Relaxed structures from a DFT study of an adlayer of CH on W(110)

They can include metastable forms and reference structures, such as a clean host or a free molecule. Learned potentials proposed many of the starting structures, and made any amorphous part.

A slab (C10H10W64), relaxed in rev-vdW-DF2 with the first 32 atoms held:
84
Lattice="10.9878 0 0 -3.6626 10.3594 0 0 0 22.5" pbc="T T F"
W 0 0 6
W 2.747 0 6
W 5.494 0 6
W 8.241 0 6
W -0.916 2.59 6
W 1.831 2.59 6
W 4.578 2.59 6
W 7.325 2.59 6
W -1.831 5.18 6
W 0.916 5.18 6
W 3.663 5.18 6
W 6.41 5.18 6
W -2.747 7.769 6
W 0 7.769 6
W 2.747 7.769 6
W 5.494 7.769 6
W 0.916 1.295 8.243
W 3.663 1.295 8.243
W 6.41 1.295 8.243
W 9.156 1.295 8.243
W 0 3.885 8.243
W 2.747 3.885 8.243
W 5.494 3.885 8.243
W 8.241 3.885 8.243
W -0.916 6.475 8.243
W 1.831 6.475 8.243
W 4.578 6.475 8.243
W 7.325 6.475 8.243
W -1.831 9.064 8.243
W 0.916 9.064 8.243
W 3.663 9.064 8.243
W 6.41 9.064 8.243
W 0.013 0.018 10.473
W 5.494 0.002 10.502
W 1.845 2.611 10.48
W 4.565 2.599 10.456
W 7.323 2.589 10.502
W 10.072 2.579 10.473
W -1.83 5.181 10.502
W 0.928 5.171 10.456
W 3.648 5.16 10.48
W 6.409 5.191 10.473
W -0.001 7.768 10.502
W 2.757 7.774 10.473
W 5.481 7.752 10.473
W 8.221 7.784 10.509
W 4.598 10.346 10.51
W -0.927 10.356 10.473
W 0.949 1.343 12.709
W 3.631 1.294 12.709
W 6.356 1.333 12.688
W 0.008 3.855 12.709
W 2.747 3.885 12.729
W 5.484 3.915 12.709
W 8.24 3.886 12.735
W -0.864 6.438 12.688
W 4.543 6.427 12.71
W 1.862 6.477 12.709
W 7.325 6.489 12.75
W -1.844 9.06 12.75
W 0.914 9.065 12.735
W 3.674 9.069 12.75
W 6.409 9.065 12.746
W 9.156 1.282 12.75
C 0.016 0.03 13.982
C 7.625 0.435 14.012
C 4.424 2.699 14.021
C 9.622 2.984 14.05
C 1.069 5.071 14.022
C -2.134 7.336 14.012
C 5.473 7.743 13.982
C 2.226 8.062 14.05
C -0.398 10.07 14.05
C 6.856 4.788 14.05
H 0.079 0.12 15.078
H 7.786 0.321 15.095
H 4.486 2.655 15.117
H 9.737 2.832 15.132
H 6.74 4.939 15.133
H 1.008 5.114 15.118
H -2.291 7.447 15.096
H 5.41 7.654 15.078
H 2.408 8.005 15.133
H -0.58 10.128 15.133

A slab (C10H10W64), relaxed in rev-vdW-DF2 with the first 32 atoms held:
84
Lattice="10.9878 0 0 -3.6626 10.3594 0 0 0 22.5" pbc="T T F"
W 0 0 6
W 2.747 0 6
W 5.494 0 6
W 8.241 0 6
W -0.916 2.59 6
W 1.831 2.59 6
W 4.578 2.59 6
W 7.325 2.59 6
W -1.831 5.18 6
W 0.916 5.18 6
W 3.663 5.18 6
W 6.41 5.18 6
W -2.747 7.769 6
W 0 7.769 6
W 2.747 7.769 6
W 5.494 7.769 6
W 0.916 1.295 8.243
W 3.663 1.295 8.243
W 6.41 1.295 8.243
W 9.156 1.295 8.243
W 0 3.885 8.243
W 2.747 3.885 8.243
W 5.494 3.885 8.243
W 8.241 3.885 8.243
W -0.916 6.475 8.243
W 1.831 6.475 8.243
W 4.578 6.475 8.243
W 7.325 6.475 8.243
W -1.831 9.064 8.243
W 0.916 9.064 8.243
W 3.663 9.064 8.243
W 6.41 9.064 8.243
W 4.58 2.592 10.432
W 6.408 5.177 10.432
W -2.746 7.772 10.432
W -0.917 10.357 10.432
W -0.914 2.587 10.517
W 1.837 2.586 10.502
W 7.307 2.603 10.471
W -1.827 5.177 10.517
W 0.919 5.179 10.517
W 3.682 5.166 10.499
W -0.018 7.782 10.471
W 2.749 7.767 10.517
W 5.5 7.765 10.502
W -3.643 10.345 10.499
W 1.835 10.357 10.517
W 4.581 10.358 10.517
W 0.954 1.265 12.745
W 3.681 1.282 12.682
W 6.384 1.318 12.724
W 9.104 1.332 12.666
W 2.788 3.859 12.746
W 5.522 3.864 12.676
W 8.21 3.901 12.724
W 4.617 6.444 12.746
W -0.942 6.498 12.724
W 1.779 6.511 12.666
W 7.343 6.462 12.682
W -1.803 9.044 12.676
W 6.451 9.038 12.746
W 0.885 9.081 12.724
W 0.001 3.884 12.833
W 3.663 9.064 12.833
C 10.366 0.44 13.977
C 4.583 2.586 14.001
C 6.416 5.174 14.001
C 3.041 5.619 13.977
C -2.741 7.765 14.001
C -0.909 10.354 14.001
C 1.266 2.989 14.075
C -1.344 4.835 14.051
C 4.93 8.167 14.075
C 2.32 10.014 14.051
H 2.768 0.006 15.101
H 10.539 0.323 15.057
H 4.576 2.569 15.101
H 1.554 2.782 15.115
H -1.655 5.057 15.081
H 6.431 5.185 15.101
H 3.213 5.5 15.057
H 8.239 7.748 15.101
H 5.217 7.962 15.115
H 2.008 10.236 15.081

A slab (C10H10W64), relaxed in rev-vdW-DF2 with the first 32 atoms held:
84
Lattice="10.9878 0 0 -3.6626 10.3594 0 0 0 22.5" pbc="T T F"
W 0 0 6
W 2.747 0 6
W 5.494 0 6
W 8.241 0 6
W -0.916 2.59 6
W 1.831 2.59 6
W 4.578 2.59 6
W 7.325 2.59 6
W -1.831 5.18 6
W 0.916 5.18 6
W 3.663 5.18 6
W 6.41 5.18 6
W -2.747 7.769 6
W 0 7.769 6
W 2.747 7.769 6
W 5.494 7.769 6
W 0.916 1.295 8.243
W 3.663 1.295 8.243
W 6.41 1.295 8.243
W 9.156 1.295 8.243
W 0 3.885 8.243
W 2.747 3.885 8.243
W 5.494 3.885 8.243
W 8.241 3.885 8.243
W -0.916 6.475 8.243
W 1.831 6.475 8.243
W 4.578 6.475 8.243
W 7.325 6.475 8.243
W -1.831 9.064 8.243
W 0.916 9.064 8.243
W 3.663 9.064 8.243
W 6.41 9.064 8.243
W 10.978 0.001 10.437
W -0.898 2.585 10.509
W 1.855 2.602 10.48
W 4.571 2.591 10.466
W 7.337 2.594 10.51
W -1.819 5.187 10.5
W 0.939 5.158 10.492
W 3.672 5.168 10.456
W 6.423 5.199 10.47
W -0.007 7.76 10.5
W 2.752 7.754 10.489
W 5.472 7.758 10.463
W 8.211 7.792 10.466
W -0.931 10.348 10.495
W 1.83 10.355 10.513
W 4.587 10.351 10.505
W -0.986 6.505 12.646
W 0.928 1.284 12.709
W 3.629 1.258 12.749
W 6.365 1.321 12.708
W 9.166 1.288 12.747
W 2.846 3.871 12.739
W 5.523 3.904 12.685
W 1.838 6.431 12.711
W 4.548 6.409 12.701
W 7.297 6.508 12.696
W -1.856 9.078 12.714
W 6.427 9.054 12.698
W 0.041 3.869 12.769
W 8.261 3.943 12.772
W 0.921 9.036 12.768
W 3.691 9.052 12.751
C 7.608 0.422 14.021
C 4.756 2.516 13.993
C 1.713 2.662 13.996
C 6.852 4.909 14.03
C 0.359 5.61 13.973
C 5.473 7.758 13.964
C 2.253 8.069 14.035
C -3.651 10.348 14.012
C 9.488 3.002 14.057
C -0.403 9.912 14.058
H 0.022 0.003 15.112
H 7.847 0.284 15.086
H 4.724 2.493 15.091
H 1.788 2.652 15.095
H 9.709 2.775 15.11
H 6.658 5.021 15.106
H 0.401 5.615 15.072
H 5.44 7.662 15.061
H 2.402 7.961 15.118
H -0.657 10.126 15.107

A slab (C12H12W64), relaxed in rev-vdW-DF2 with the first 32 atoms held:
88
Lattice="10.9878 0 0 -3.6626 10.3594 0 0 0 22.5" pbc="T T F"
W 0 0 6
W 2.747 0 6
W 5.494 0 6
W 8.241 0 6
W -0.916 2.59 6
W 1.831 2.59 6
W 4.578 2.59 6
W 7.325 2.59 6
W -1.831 5.18 6
W 0.916 5.18 6
W 3.663 5.18 6
W 6.41 5.18 6
W -2.747 7.769 6
W 0 7.769 6
W 2.747 7.769 6
W 5.494 7.769 6
W 0.916 1.295 8.243
W 3.663 1.295 8.243
W 6.41 1.295 8.243
W 9.156 1.295 8.243
W 0 3.885 8.243
W 2.747 3.885 8.243
W 5.494 3.885 8.243
W 8.241 3.885 8.243
W -0.916 6.475 8.243
W 1.831 6.475 8.243
W 4.578 6.475 8.243
W 7.325 6.475 8.243
W -1.831 9.064 8.243
W 0.916 9.064 8.243
W 3.663 9.064 8.243
W 6.41 9.064 8.243
W -0.001 0 10.439
W 1.831 2.59 10.439
W 3.662 5.18 10.439
W 5.493 7.77 10.439
W 2.735 0.008 10.492
W 5.494 0 10.5
W -0.905 2.582 10.493
W 4.566 2.598 10.492
W 7.325 2.59 10.5
W -1.832 5.18 10.5
W 0.927 5.172 10.494
W 6.397 5.188 10.492
W 0 7.77 10.5
W 2.758 7.762 10.494
W 8.229 7.778 10.493
W 4.589 10.352 10.494
W 0.915 1.296 12.696
W 3.633 1.317 12.739
W 9.184 1.275 12.742
W 0.028 3.865 12.742
W 2.746 3.885 12.696
W 5.464 3.907 12.739
W 1.859 6.454 12.742
W 4.577 6.475 12.697
W 7.295 6.496 12.739
W 3.69 9.044 12.742
W -1.861 9.086 12.739
W 6.409 9.065 12.697
W 6.407 1.296 12.752
W 8.239 3.886 12.752
W -0.918 6.476 12.752
W 0.914 9.066 12.752
C 10.985 0.003 14.01
C 7.681 0.396 14.038
C 5.133 2.197 14.038
C 1.827 2.593 14.01
C 9.513 2.985 14.038
C 6.964 4.787 14.037
C 3.659 5.182 14.01
C 0.356 5.575 14.038
C -2.192 7.377 14.038
C 5.49 7.772 14.01
C 2.188 8.165 14.038
C -0.361 9.967 14.037
H 10.985 0.004 15.111
H 7.926 0.22 15.094
H 4.886 2.374 15.094
H 1.826 2.594 15.11
H 9.758 2.81 15.094
H 6.718 4.963 15.093
H 3.659 5.182 15.111
H 0.601 5.4 15.094
H -2.439 7.554 15.094
H 5.489 7.774 15.111
H 2.433 7.989 15.094
H -0.608 10.143 15.093

A slab (C12H12W64), relaxed in rev-vdW-DF2 with the first 32 atoms held:
88
Lattice="10.9878 0 0 -3.6626 10.3594 0 0 0 22.5" pbc="T T F"
W 0 0 6
W 2.747 0 6
W 5.494 0 6
W 8.241 0 6
W -0.916 2.59 6
W 1.831 2.59 6
W 4.578 2.59 6
W 7.325 2.59 6
W -1.831 5.18 6
W 0.916 5.18 6
W 3.663 5.18 6
W 6.41 5.18 6
W -2.747 7.769 6
W 0 7.769 6
W 2.747 7.769 6
W 5.494 7.769 6
W 0.916 1.295 8.243
W 3.663 1.295 8.243
W 6.41 1.295 8.243
W 9.156 1.295 8.243
W 0 3.885 8.243
W 2.747 3.885 8.243
W 5.494 3.885 8.243
W 8.241 3.885 8.243
W -0.916 6.475 8.243
W 1.831 6.475 8.243
W 4.578 6.475 8.243
W 7.325 6.475 8.243
W -1.831 9.064 8.243
W 0.916 9.064 8.243
W 3.663 9.064 8.243
W 6.41 9.064 8.243
W 0 0 10.439
W 1.831 2.59 10.439
W 3.662 5.18 10.439
W 5.494 7.77 10.439
W 2.735 0.008 10.493
W 5.494 0 10.5
W -0.905 2.582 10.493
W 4.567 2.598 10.493
W 7.325 2.59 10.5
W -1.831 5.18 10.5
W 0.927 5.172 10.493
W 6.398 5.188 10.493
W 0 7.77 10.5
W 2.758 7.762 10.493
W 8.229 7.778 10.493
W 4.589 10.351 10.493
W 0.915 1.295 12.697
W 3.633 1.316 12.74
W 9.185 1.275 12.741
W 0.029 3.864 12.741
W 2.747 3.885 12.697
W 5.464 3.905 12.74
W 1.861 6.454 12.741
W 4.578 6.475 12.697
W 7.296 6.496 12.74
W 3.691 9.044 12.741
W -1.861 9.085 12.74
W 6.409 9.065 12.697
W 6.409 1.295 12.752
W 8.24 3.885 12.752
W -0.916 6.475 12.752
W 0.915 9.065 12.752
C 0.001 -0.001 14.011
C 7.684 0.394 14.038
C 5.135 2.196 14.038
C 1.833 2.588 14.011
C 9.515 2.984 14.038
C 6.967 4.786 14.038
C 3.665 5.178 14.011
C 0.359 5.573 14.038
C -2.19 7.376 14.038
C 5.496 7.768 14.011
C 2.19 8.163 14.038
C -0.358 9.965 14.038
H 7.93 0.219 15.094
H 4.888 2.37 15.094
H 1.834 2.588 15.111
H 9.761 2.81 15.095
H 6.719 4.961 15.094
H 3.665 5.178 15.111
H 0.606 5.399 15.094
H -2.437 7.55 15.094
H 5.496 7.768 15.111
H 2.437 7.989 15.094
H -0.606 10.14 15.094
H -3.661 10.358 15.111

A slab (C12H12W64), relaxed in rev-vdW-DF2 with the first 32 atoms held:
88
Lattice="10.9878 0 0 -3.6626 10.3594 0 0 0 22.5" pbc="T T F"
W 0 0 6
W 2.747 0 6
W 5.494 0 6
W 8.241 0 6
W -0.916 2.59 6
W 1.831 2.59 6
W 4.578 2.59 6
W 7.325 2.59 6
W -1.831 5.18 6
W 0.916 5.18 6
W 3.663 5.18 6
W 6.41 5.18 6
W -2.747 7.769 6
W 0 7.769 6
W 2.747 7.769 6
W 5.494 7.769 6
W 0.916 1.295 8.243
W 3.663 1.295 8.243
W 6.41 1.295 8.243
W 9.156 1.295 8.243
W 0 3.885 8.243
W 2.747 3.885 8.243
W 5.494 3.885 8.243
W 8.241 3.885 8.243
W -0.916 6.475 8.243
W 1.831 6.475 8.243
W 4.578 6.475 8.243
W 7.325 6.475 8.243
W -1.831 9.064 8.243
W 0.916 9.064 8.243
W 3.663 9.064 8.243
W 6.41 9.064 8.243
W 8.186 0.034 10.491
W 10.937 0.001 10.499
W -0.905 2.586 10.483
W 1.817 2.559 10.469
W 4.576 2.595 10.502
W 7.323 2.635 10.486
W 0.964 5.146 10.486
W -1.772 5.168 10.465
W 3.701 5.2 10.473
W 6.434 5.214 10.473
W 0.017 7.732 10.497
W -2.745 7.765 10.491
W 2.747 7.769 10.494
W 5.475 7.812 10.494
W -0.948 10.336 10.464
W 1.794 10.342 10.475
W 3.519 1.15 12.706
W 6.229 1.38 12.717
W 2.881 3.793 12.692
W 8.301 3.929 12.688
W 5.616 4.027 12.739
W 7.384 6.427 12.657
W -0.884 6.482 12.734
W 0.808 1.228 12.777
W 9.011 1.305 12.768
W 0.088 3.89 12.778
W 1.889 6.379 12.77
W 4.638 6.561 12.766
W 0.866 8.994 12.765
W -1.839 9.076 12.752
W 6.389 9.059 12.766
W 3.6 9.157 12.777
C 4.553 2.581 13.786
C 1.782 2.609 13.995
C 7.327 2.629 13.987
C 10.021 2.613 14.019
C 3.629 5.23 14.001
C 6.15 7.29 14.04
C 5.03 10.038 14.044
C 1.884 10.305 14.033
C 0.442 5.508 14.056
C 2.719 7.783 14.053
C -0.607 8.116 14.082
C -3.076 9.975 14.104
H 4.522 2.568 14.89
H 1.816 2.61 15.095
H 7.322 2.626 15.087
H 9.971 2.62 15.118
H 3.622 5.201 15.101
H 0.617 5.468 15.143
H 6.064 7.432 15.127
H -0.372 7.963 15.144
H 4.888 10.167 15.13
H 1.848 10.306 15.132
H 2.724 7.782 15.153
H -3.29 10.028 15.18

A slab (C13H13W64), relaxed in rev-vdW-DF2 with the first 32 atoms held:
90
Lattice="10.9878 0 0 -3.6626 10.3594 0 0 0 22.5" pbc="T T F"
W 0 0 6
W 2.747 0 6
W 5.494 0 6
W 8.241 0 6
W -0.916 2.59 6
W 1.831 2.59 6
W 4.578 2.59 6
W 7.325 2.59 6
W -1.831 5.18 6
W 0.916 5.18 6
W 3.663 5.18 6
W 6.41 5.18 6
W -2.747 7.769 6
W 0 7.769 6
W 2.747 7.769 6
W 5.494 7.769 6
W 0.916 1.295 8.243
W 3.663 1.295 8.243
W 6.41 1.295 8.243
W 9.156 1.295 8.243
W 0 3.885 8.243
W 2.747 3.885 8.243
W 5.494 3.885 8.243
W 8.241 3.885 8.243
W -0.916 6.475 8.243
W 1.831 6.475 8.243
W 4.578 6.475 8.243
W 7.325 6.475 8.243
W -1.831 9.064 8.243
W 0.916 9.064 8.243
W 3.663 9.064 8.243
W 6.41 9.064 8.243
W 2.748 -0.001 10.499
W 5.5 0.038 10.465
W 8.241 -0.001 10.492
W -0.867 2.554 10.487
W 1.864 2.608 10.465
W 4.596 2.616 10.462
W 7.373 2.586 10.497
W -1.812 5.136 10.497
W 0.916 5.179 10.492
W 3.643 5.223 10.496
W 6.41 5.18 10.499
W 8.223 7.743 10.462
W -0.033 7.75 10.465
W 2.698 7.804 10.487
W 5.447 7.773 10.496
W 7.319 10.321 10.465
W 1.052 1.196 12.688
W 3.763 1.442 12.71
W 5.482 3.869 12.728
W 7.338 6.491 12.728
W -1.931 8.919 12.709
W 0.781 9.164 12.689
W 9.277 1.271 12.774
W 6.485 1.369 12.767
W 0.063 3.777 12.774
W 8.261 3.871 12.771
W 2.791 3.983 12.767
W -0.957 6.378 12.766
W 4.56 6.489 12.77
W 1.771 6.583 12.773
W 6.335 8.991 12.767
W 3.543 9.089 12.773
C 2.747 0 13.785
C 8.238 0.001 14.038
C 10.957 0.012 14.003
C 1.816 2.611 13.999
C 0.915 5.182 14.035
C 0.016 7.75 14
C 1.859 10.351 14.003
C 9.635 2.898 14.051
C 6.739 2.994 14.09
C 4.237 4.763 14.09
C 8.582 5.597 14.089
C 6.08 7.367 14.089
C 3.185 7.461 14.05
H 2.746 0.001 14.889
H 0 0.008 15.102
H 8.238 0.001 15.138
H 1.827 2.583 15.099
H 9.811 2.777 15.132
H 0.915 5.182 15.135
H 3.017 7.585 15.132
H 0.003 7.776 15.1
H 1.83 10.354 15.102
H 6.943 2.925 15.167
H 4.107 4.932 15.167
H 8.717 5.429 15.166
H 5.879 7.436 15.167

A slab (C13H13W64), relaxed in rev-vdW-DF2 with the first 32 atoms held:
90
Lattice="10.9878 0 0 -3.6626 10.3594 0 0 0 22.5" pbc="T T F"
W 0 0 6
W 2.747 0 6
W 5.494 0 6
W 8.241 0 6
W -0.916 2.59 6
W 1.831 2.59 6
W 4.578 2.59 6
W 7.325 2.59 6
W -1.831 5.18 6
W 0.916 5.18 6
W 3.663 5.18 6
W 6.41 5.18 6
W -2.747 7.769 6
W 0 7.769 6
W 2.747 7.769 6
W 5.494 7.769 6
W 0.916 1.295 8.243
W 3.663 1.295 8.243
W 6.41 1.295 8.243
W 9.156 1.295 8.243
W 0 3.885 8.243
W 2.747 3.885 8.243
W 5.494 3.885 8.243
W 8.241 3.885 8.243
W -0.916 6.475 8.243
W 1.831 6.475 8.243
W 4.578 6.475 8.243
W 7.325 6.475 8.243
W -1.831 9.064 8.243
W 0.916 9.064 8.243
W 3.663 9.064 8.243
W 6.41 9.064 8.243
W 5.496 0.006 10.438
W 7.327 2.584 10.434
W -1.83 5.181 10.438
W -0.004 7.776 10.433
W 2.759 0.004 10.489
W 1.823 2.592 10.481
W 4.585 2.595 10.504
W 10.062 2.591 10.484
W 0.904 5.184 10.491
W 3.658 5.172 10.532
W 6.422 5.172 10.493
W 5.487 7.744 10.53
W -2.735 7.771 10.484
W 2.741 7.773 10.493
W 4.572 10.354 10.492
W 7.325 10.356 10.51
W 0.942 1.324 12.746
W 3.718 1.311 12.75
W 6.44 1.266 12.68
W 9.144 1.314 12.739
W -0.029 3.909 12.745
W 8.256 3.871 12.681
W -0.93 6.489 12.688
W 1.748 6.546 12.726
W 7.359 6.45 12.746
W -1.8 9.057 12.745
W 0.907 9.1 12.681
W 5.599 3.811 12.781
W 2.732 3.918 12.753
W 4.545 6.379 12.84
W 3.632 9.05 12.753
W 6.401 9.056 12.75
C 5.506 0.004 14.008
C 2.22 0.413 14.037
C -0.346 2.201 14.038
C 7.341 2.58 14.004
C 1.362 4.873 14.003
C 9.146 5.179 13.995
C -0.007 7.801 13.992
C 7.697 8.17 14.034
C 5.132 9.956 14.039
C 6.009 5.59 14.08
C 3.269 7.361 14.053
C 4.145 2.95 14.271
C 3.933 4.338 14.374
H 5.502 0.003 15.109
H 2.437 0.234 15.099
H -0.589 2.357 15.099
H 7.345 2.579 15.104
H 1.219 5.042 15.08
H 9.148 5.179 15.095
H 6.205 5.397 15.143
H 2.998 7.546 15.103
H 0.004 7.79 15.093
H 7.93 8.004 15.095
H 4.877 10.147 15.091
H 4.252 2.364 15.195
H 3.936 4.893 15.311

A slab (C13H13W64), relaxed in rev-vdW-DF2 with the first 32 atoms held:
90
Lattice="10.9878 0 0 -3.6626 10.3594 0 0 0 22.5" pbc="T T F"
W 0 0 6
W 2.747 0 6
W 5.494 0 6
W 8.241 0 6
W -0.916 2.59 6
W 1.831 2.59 6
W 4.578 2.59 6
W 7.325 2.59 6
W -1.831 5.18 6
W 0.916 5.18 6
W 3.663 5.18 6
W 6.41 5.18 6
W -2.747 7.769 6
W 0 7.769 6
W 2.747 7.769 6
W 5.494 7.769 6
W 0.916 1.295 8.243
W 3.663 1.295 8.243
W 6.41 1.295 8.243
W 9.156 1.295 8.243
W 0 3.885 8.243
W 2.747 3.885 8.243
W 5.494 3.885 8.243
W 8.241 3.885 8.243
W -0.916 6.475 8.243
W 1.831 6.475 8.243
W 4.578 6.475 8.243
W 7.325 6.475 8.243
W -1.831 9.064 8.243
W 0.916 9.064 8.243
W 3.663 9.064 8.243
W 6.41 9.064 8.243
W 5.485 0.003 10.424
W 7.314 2.598 10.428
W 9.151 5.187 10.424
W 0.011 7.762 10.439
W 2.74 0 10.498
W 8.236 0.001 10.486
W -0.917 2.594 10.486
W 1.841 2.579 10.527
W 4.589 2.577 10.475
W 0.93 5.182 10.505
W 3.679 5.168 10.501
W 6.425 5.174 10.475
W -2.75 7.776 10.498
W 2.75 7.755 10.505
W 5.508 7.764 10.527
W -3.66 10.357 10.548
W 3.724 1.213 12.749
W 6.423 1.287 12.684
W 9.081 1.349 12.687
W 2.795 3.806 12.743
W 5.532 3.858 12.749
W 8.254 3.874 12.684
W -0.085 4.005 12.691
W 7.423 6.442 12.748
W -0.889 6.497 12.681
W 4.669 6.456 12.744
W 0.903 9.033 12.681
W 3.521 9.105 12.691
W 0.876 1.378 12.846
W 1.862 6.453 12.812
W -1.803 9.043 12.754
W 6.318 9.075 12.846
C 2.243 0.346 14.02
C 7.494 2.471 14.014
C 4.179 2.882 14.017
C -1.772 5.166 13.993
C 6 5.458 14.018
C 0.075 7.716 14.03
C 7.745 8.128 14.021
C 1.864 10.308 13.993
C 10.265 0.511 14.077
C 1.267 3.216 14.207
C 1.393 4.668 14.19
C 3.388 7.491 14.19
C 4.715 8.094 14.207
H 2.458 0.163 15.085
H 10.464 0.369 15.148
H 7.464 2.492 15.112
H 4.323 2.736 15.098
H -1.761 5.153 15.093
H 6.187 5.371 15.098
H 0.039 7.742 15.13
H 7.992 7.99 15.085
H 1.88 10.302 15.093
H 1.298 2.73 15.19
H 1.314 5.176 15.162
H 2.885 7.394 15.164
H 5.183 8.228 15.191

A slab (C14H14W64), relaxed in rev-vdW-DF2 with the first 32 atoms held:
92
Lattice="10.9878 0 0 -3.6626 10.3594 0 0 0 22.5" pbc="T T F"
W 0 0 6
W 2.747 0 6
W 5.494 0 6
W 8.241 0 6
W -0.916 2.59 6
W 1.831 2.59 6
W 4.578 2.59 6
W 7.325 2.59 6
W -1.831 5.18 6
W 0.916 5.18 6
W 3.663 5.18 6
W 6.41 5.18 6
W -2.747 7.769 6
W 0 7.769 6
W 2.747 7.769 6
W 5.494 7.769 6
W 0.916 1.295 8.243
W 3.663 1.295 8.243
W 6.41 1.295 8.243
W 9.156 1.295 8.243
W 0 3.885 8.243
W 2.747 3.885 8.243
W 5.494 3.885 8.243
W 8.241 3.885 8.243
W -0.916 6.475 8.243
W 1.831 6.475 8.243
W 4.578 6.475 8.243
W 7.325 6.475 8.243
W -1.831 9.064 8.243
W 0.916 9.064 8.243
W 3.663 9.064 8.243
W 6.41 9.064 8.243
W 2.717 0.03 10.44
W 4.585 2.588 10.409
W 6.438 5.143 10.429
W 5.481 -0.001 10.501
W 7.328 2.538 10.482
W -0.908 2.599 10.51
W 1.823 2.634 10.478
W 0.906 5.232 10.542
W 3.664 5.188 10.469
W 9.148 5.185 10.466
W 5.497 7.724 10.502
W -0.015 7.802 10.508
W 8.234 7.763 10.465
W 4.585 10.325 10.535
W 7.32 10.35 10.48
W 2.74 7.788 10.579
W 3.628 1.35 12.642
W 5.47 3.863 12.624
W 9.248 1.142 12.693
W 8.145 3.645 12.742
W 2.836 3.86 12.714
W -0.1 4.068 12.715
W 7.448 6.287 12.698
W 4.729 6.378 12.74
W -1.981 9.233 12.681
W 6.287 1.311 12.816
W 0.991 1.546 12.773
W -0.891 6.727 12.802
W 6.371 8.766 12.777
W 0.798 9.167 12.789
W 1.947 6.489 12.871
W 3.621 9.146 12.902
C 10.837 0.102 13.791
C -1.709 5.052 13.828
C 8.225 7.769 13.944
C 2.823 0.027 13.993
C 4.534 2.621 13.998
C 6.238 5.187 14.005
C 0.548 7.478 14.076
C 2.108 9.964 14.144
C 1.278 3.203 14.201
C 1.438 4.645 14.21
C 4.871 7.984 14.246
C 7.959 0.648 14.287
C 7.885 2.075 14.252
C 3.532 7.402 14.269
H 10.941 0.036 14.892
H 9.157 5.108 14.925
H 8.226 7.781 15.046
H 2.781 0.062 15.092
H 4.513 2.638 15.097
H 6.286 5.124 15.102
H 7.869 2.581 15.233
H 1.327 2.707 15.184
H 1.385 5.141 15.187
H 0.435 7.658 15.158
H 5.381 8.064 15.219
H 2.006 10.161 15.22
H 7.982 0.145 15.258
H 3.088 7.256 15.263

A slab (C14H14W64), relaxed in rev-vdW-DF2 with the first 32 atoms held:
92
Lattice="10.9878 0 0 -3.6626 10.3594 0 0 0 22.5" pbc="T T F"
W 0 0 6
W 2.747 0 6
W 5.494 0 6
W 8.241 0 6
W -0.916 2.59 6
W 1.831 2.59 6
W 4.578 2.59 6
W 7.325 2.59 6
W -1.831 5.18 6
W 0.916 5.18 6
W 3.663 5.18 6
W 6.41 5.18 6
W -2.747 7.769 6
W 0 7.769 6
W 2.747 7.769 6
W 5.494 7.769 6
W 0.916 1.295 8.243
W 3.663 1.295 8.243
W 6.41 1.295 8.243
W 9.156 1.295 8.243
W 0 3.885 8.243
W 2.747 3.885 8.243
W 5.494 3.885 8.243
W 8.241 3.885 8.243
W -0.916 6.475 8.243
W 1.831 6.475 8.243
W 4.578 6.475 8.243
W 7.325 6.475 8.243
W -1.831 9.064 8.243
W 0.916 9.064 8.243
W 3.663 9.064 8.243
W 6.41 9.064 8.243
W 1.857 2.575 10.417
W 3.675 5.2 10.434
W 5.476 0.014 10.531
W 8.24 0.021 10.472
W -0.88 2.587 10.482
W 4.592 2.615 10.479
W 7.331 2.586 10.525
W -1.826 5.169 10.514
W 0.926 5.182 10.481
W 6.407 5.18 10.489
W -0.041 7.757 10.519
W 2.697 7.783 10.501
W 5.464 7.788 10.46
W 8.211 7.753 10.494
W 7.318 10.349 10.469
W -0.929 10.358 10.48
W 2.755 3.948 12.625
W 0.983 1.214 12.702
W 0.131 3.755 12.685
W 8.265 3.913 12.748
W 4.606 6.514 12.702
W 6.279 9.084 12.725
W 6.406 1.25 12.767
W 9.229 1.376 12.773
W 3.675 1.453 12.757
W 5.506 3.928 12.784
W -0.86 6.346 12.818
W 1.907 6.515 12.764
W 7.296 6.473 12.763
W -1.996 8.932 12.77
W 3.579 9.041 12.762
W 0.739 9.118 12.777
C -0.857 10.287 13.879
C 8.247 0.048 14.017
C 10.897 0.037 14.021
C 5.138 2.277 14.039
C 1.756 2.723 13.964
C 3.803 5.008 13.999
C -2.217 7.336 14.044
C 0.574 7.374 14.046
C 6.014 7.491 14.03
C 2.104 9.95 14.042
C 6.954 4.733 14.059
C 3.28 7.492 14.06
C 9.651 3.088 14.233
C -1.186 4.527 14.22
H 2.692 0.027 14.971
H 8.215 0.032 15.116
H 10.899 0.024 15.121
H 4.85 2.348 15.1
H 1.784 2.698 15.063
H 6.815 4.924 15.132
H 3.75 5.062 15.095
H -2.399 7.474 15.122
H 0.408 7.566 15.117
H 5.807 7.6 15.105
H 2.033 10.16 15.118
H 9.727 2.594 15.21
H -1.209 5.044 15.187
H 3.154 7.484 15.151
